Relaxed surfaces of LiTaW3Se2S6 (P63/mmc)

Miller indices refer to the conventional cell with roughly a = 6.5 Å, c = 13.6 Å. A slab's termination, or an adsorbate's site, needn't be the most stable one. Unless it was free, the lattice is the bulk crystal's, which may come from another functional.

A (10-11) slab (4 Li, 24 S, 8 Se, 4 Ta and 12 W atoms), relaxed in r2SCAN with the first 21 atoms held:
52
Lattice="6.5093 0 0 3.2547 14.4901 0 0 0 25.656" pbc="T T F"
S 3.255 1.571 11.295
Se 6.509 1.695 11.317
Ta 3.255 7.03 11.53
W 6.509 7.025 11.542
W 4.893 14.272 11.536
W 8.125 14.272 11.536
S 1.603 5.227 11.803
S 4.906 5.227 11.803
S 4.906 12.117 12.643
S 8.112 12.117 12.643
Li 3.255 10.104 12.828
S 4.906 8.091 13.013
S 8.112 8.091 13.013
S 1.652 0.491 13.853
S 4.858 0.491 13.853
W 1.616 5.936 14.12
W 4.893 5.936 14.12
Ta 3.255 13.178 14.126
W 6.509 13.183 14.114
Se 3.255 4.022 14.339
S 6.509 4.146 14.361
S 3.255 7.204 7.415
S 4.852 14.4 7.416
S 8.167 14.4 7.416
Li 6.509 12.744 7.651
S 1.602 2.726 8.635
S 4.907 2.726 8.635
W 6.509 0.937 8.921
Ta 3.255 0.955 8.89
Se 6.509 6.04 9.075
W 1.902 7.744 9.219
W 4.607 7.744 9.219
Se 6.509 9.224 10.037
Se 3.255 13.134 9.974
Li 3.255 3.806 10.112
S 6.509 13.245 10.061
S 3.255 9.268 10.385
S 3.255 10.937 15.266
Li 6.509 1.907 15.502
S 6.509 6.96 15.598
Se 6.509 10.981 15.61
Se 3.255 7.071 15.684
W 4.606 12.455 16.439
W 8.412 12.455 16.439
Se 6.509 14.16 16.583
W 3.255 4.771 16.763
Ta 6.509 4.778 16.777
S 1.638 2.964 16.997
S 4.871 2.964 16.997
S 1.673 5.722 18.237
S 4.836 5.722 18.237
S 3.255 12.992 18.243

A (10-10) slab (4 Li, 24 S, 8 Se, 4 Ta and 12 W atoms), relaxed in r2SCAN:
52
Lattice="6.5093 0 0 0 13.3486 0 0 0 26.1875" pbc="T T F"
S 3.255 8.34 6.836
S 3.255 11.683 6.836
W 1.988 10.011 7.849
W 4.521 10.011 7.849
Se 0 8.365 8.181
Se 0 11.658 8.181
S 1.604 1.806 9.291
S 4.906 1.806 9.291
S 1.604 4.868 9.291
S 4.906 4.868 9.291
Li 3.255 0.225 10.225
W 0 3.337 10.25
Ta 3.255 3.337 10.225
Li 3.255 6.449 10.225
W 0 10.011 10.221
Ta 3.255 10.011 10.33
S 1.602 8.437 11.171
S 4.907 8.437 11.171
S 1.602 11.586 11.171
S 4.907 11.586 11.171
Se 0 1.681 12.155
S 3.255 1.809 12.198
S 3.255 4.865 12.198
Se 0 4.993 12.155
W 1.645 3.337 13.137
W 4.864 3.337 13.137
W 1.609 10.011 13.05
W 4.9 10.011 13.05
Se 3.255 8.355 14.033
S 0 8.483 13.99
S 0 11.54 13.99
Se 3.255 11.668 14.033
S 1.653 1.763 15.017
S 4.857 1.763 15.017
S 1.653 4.912 15.017
S 4.857 4.912 15.017
Ta 0 3.337 15.857
W 3.255 10.011 15.938
W 3.255 3.337 15.966
Li 0 6.899 15.963
Ta 0 10.011 15.963
Li 0 13.124 15.963
S 1.651 8.48 16.896
S 4.858 8.48 16.896
S 1.651 11.542 16.896
S 4.858 11.542 16.896
Se 3.255 1.691 18.007
Se 3.255 4.983 18.007
W 1.267 3.337 18.338
W 5.243 3.337 18.338
S 0 1.666 19.352
S 0 5.009 19.352

A (11-22) slab (8 Li, 48 S, 16 Se, 8 Ta and 24 W atoms), relaxed in r2SCAN:
104
Lattice="11.2745 0 0 0 14.8511 0 0 0 26.6015" pbc="T T F"
Se 8.092 9.46 6.728
Se 8.276 1.803 6.919
S 2.285 9.371 7.029
S 3.651 1.735 7.178
Ta 5.948 1.4 7.741
W 6.038 8.891 7.842
S 4.901 6.889 7.994
S 10.215 7.051 8.182
S 1.004 14.293 8.298
S 6.465 14.072 8.354
W 3.238 8.45 8.697
W 8.302 8.347 8.966
W 2.816 0.737 9.087
Li 0.047 11.921 9.084
W 8.176 0.73 9.15
Se 1.901 6.338 9.302
S 1.018 2.248 9.571
S 7.582 6.188 9.628
S 10.205 9.784 9.575
S 4.886 9.922 9.554
S 9.375 13.59 9.723
S 6.462 2.289 9.818
Se 3.734 13.398 9.797
Li 2.7 3.988 10.234
W 11.166 7.68 10.21
Ta 0.017 0.136 10.429
Ta 5.702 7.581 10.358
W 5.634 0.086 10.486
Se 1.908 9.177 10.771
S 10.355 5.54 11.02
S 9.361 1.541 11.07
S 4.694 5.474 11.053
S 7.558 9.035 11.096
Se 3.749 1.587 11.246
S 0.921 12.867 11.29
S 6.6 12.854 11.266
Li 11.263 3.164 11.731
W 2.855 6.938 11.665
W 8.487 6.895 11.771
W 8.474 14.259 11.916
Li 5.644 10.559 11.96
W 2.779 14.221 12.002
S 10.354 8.311 12.405
Se 7.538 4.655 12.472
S 1.929 4.821 12.452
S 4.683 8.272 12.472
S 0.924 0.797 12.628
S 6.591 0.779 12.615
Se 9.395 12.033 12.631
S 3.694 12.11 12.794
Ta 0.025 6.199 13.178
W 5.64 6.162 13.199
Ta 5.612 13.518 13.424
W 11.272 13.555 13.402
S 1.943 7.606 13.808
S 4.713 4.069 13.973
S 10.321 4.087 13.987
Se 7.517 7.683 13.971
S 3.709 0.044 14.15
Se 9.374 0.211 14.13
S 0.954 11.444 14.13
S 6.557 11.406 14.197
W 2.858 5.495 14.6
Li 11.268 9.158 14.642
W 8.438 5.458 14.685
W 8.425 12.821 14.83
Li 5.648 1.702 14.87
W 2.783 12.779 14.937
S 4.716 6.85 15.312
S 10.312 6.863 15.335
Se 1.888 3.278 15.356
S 7.55 3.324 15.531
S 9.354 10.682 15.506
S 0.943 14.242 15.549
S 6.556 14.177 15.581
Se 3.729 10.539 15.831
W 0.003 4.779 16.115
Ta 5.62 4.729 16.173
Ta 11.209 12.135 16.243
Li 2.937 0.877 16.368
W 5.746 12.036 16.391
S 10.45 2.577 16.784
Se 1.904 6.318 16.805
S 7.536 6.126 16.878
S 4.619 2.617 17.031
S 0.751 9.795 17.047
S 6.707 9.932 17.026
S 9.33 13.529 16.974
Se 3.737 13.378 17.299
W 2.821 4.128 17.514
W 8.736 4.135 17.451
Li 5.59 7.796 17.517
W 8.61 11.37 17.636
W 2.399 11.267 17.904
S 10.447 5.644 18.247
S 4.634 5.424 18.303
S 6.697 12.665 18.42
S 0.736 12.827 18.607
W 10.874 10.826 18.76
Ta 10.964 3.465 18.861
S 1.986 3.131 19.423
S 3.352 10.345 19.573
Se 8.636 3.062 19.683
Se 8.819 10.256 19.874

A (11-21) slab (8 Li, 48 S, 16 Se, 8 Ta and 24 W atoms), relaxed in r2SCAN with the first 39 atoms held:
104
Lattice="11.2745 0 0 5.6372 13.7397 0 0 0 27.2144" pbc="T T F"
Li 11.274 11.427 11.413
S 4.684 6.295 11.812
Se 15.033 13.039 11.807
S 9.367 13.159 11.836
S 10.321 6.283 11.859
Ta 5.637 0.929 12.204
W 11.287 0.929 12.204
W 8.462 7.796 12.215
W 14.1 7.802 12.193
S 4.684 9.315 12.549
S 3.73 2.439 12.572
Se 9.395 2.559 12.601
S 10.321 9.304 12.596
Li 5.637 4.171 12.994
Se 13.154 5.784 13.388
S 7.544 5.903 13.417
S 6.591 12.779 13.393
S 12.228 12.768 13.44
W 2.812 0.546 13.774
W 8.449 0.541 13.796
Ta 5.637 7.414 13.785
W 11.261 7.414 13.785
S 0.954 2.06 14.13
S 6.591 2.048 14.177
S 7.544 8.924 14.153
Se 13.154 9.043 14.182
Li 5.637 10.656 14.576
S 4.684 5.512 15.021
S 10.321 5.524 14.974
Se 9.395 12.268 14.969
S 15.005 12.388 14.998
W 5.65 0.158 15.366
Ta 11.274 0.158 15.366
W 8.462 7.031 15.355
W 14.1 7.025 15.377
S 9.367 1.668 15.734
S 10.321 8.544 15.711
Se 3.758 1.788 15.763
S 4.684 8.533 15.758
Se 13.687 9.193 6.592
S 6.211 2.228 6.702
S 11.799 2.323 6.675
S 7.989 9.415 6.783
W 2.408 2.018 7.84
W 8.09 1.986 7.904
Ta 5.994 8.9 7.913
W 11.731 8.87 7.909
Li 8.4 11.408 8.24
Se 3.767 0.085 8.522
S 10.358 7.08 8.5
S 9.363 0.178 8.581
S 4.669 7.056 8.593
W 5.943 1.685 9.071
Ta 11.457 1.689 9.065
W 8.264 8.594 9.106
W 13.867 8.572 9.099
S 9.373 3.282 9.349
Se 3.79 3.361 9.348
S 10.391 10.205 9.304
S 4.664 10.157 9.398
Li 11.189 5.021 9.89
Se 7.506 6.527 10.189
S 13.177 6.638 10.234
S 6.59 13.5 10.242
S 12.26 13.502 10.21
W 2.802 1.308 10.662
W 8.459 1.31 10.652
W 5.631 8.186 10.656
Ta 11.275 8.182 10.662
S 6.614 2.878 10.966
S 12.229 2.863 11.009
S 13.181 9.74 11.011
Se 7.506 9.867 11.056
Li 11.241 3.37 16.304
S 12.265 11.993 16.548
Se 7.493 5.03 16.63
S 6.614 11.993 16.63
S 13.171 5.165 16.652
W 5.588 6.648 16.933
Ta 11.239 6.668 16.942
W 8.487 13.496 16.942
W 14.106 13.513 16.915
S 13.139 8.174 17.317
S 0.965 1.205 17.421
S 6.579 1.177 17.38
Se 7.49 8.236 17.392
S 9.359 11.436 18.013
Se 15.013 11.382 18.116
S 10.304 4.697 18.217
S 4.651 4.788 18.154
W 8.671 6.283 18.532
W 2.993 6.408 18.471
Ta 11.073 12.926 18.486
W 5.411 13.045 18.482
Li 5.182 2.615 18.757
S 4.682 7.83 18.909
S 3.731 0.79 18.986
Se 9.35 0.965 18.99
S 10.301 7.846 18.98
Li 10.543 10.197 19.738
S 6.485 12.529 20.24
S 7.55 5.839 20.287
Se 12.985 6.03 20.291
S 12.03 12.058 20.286
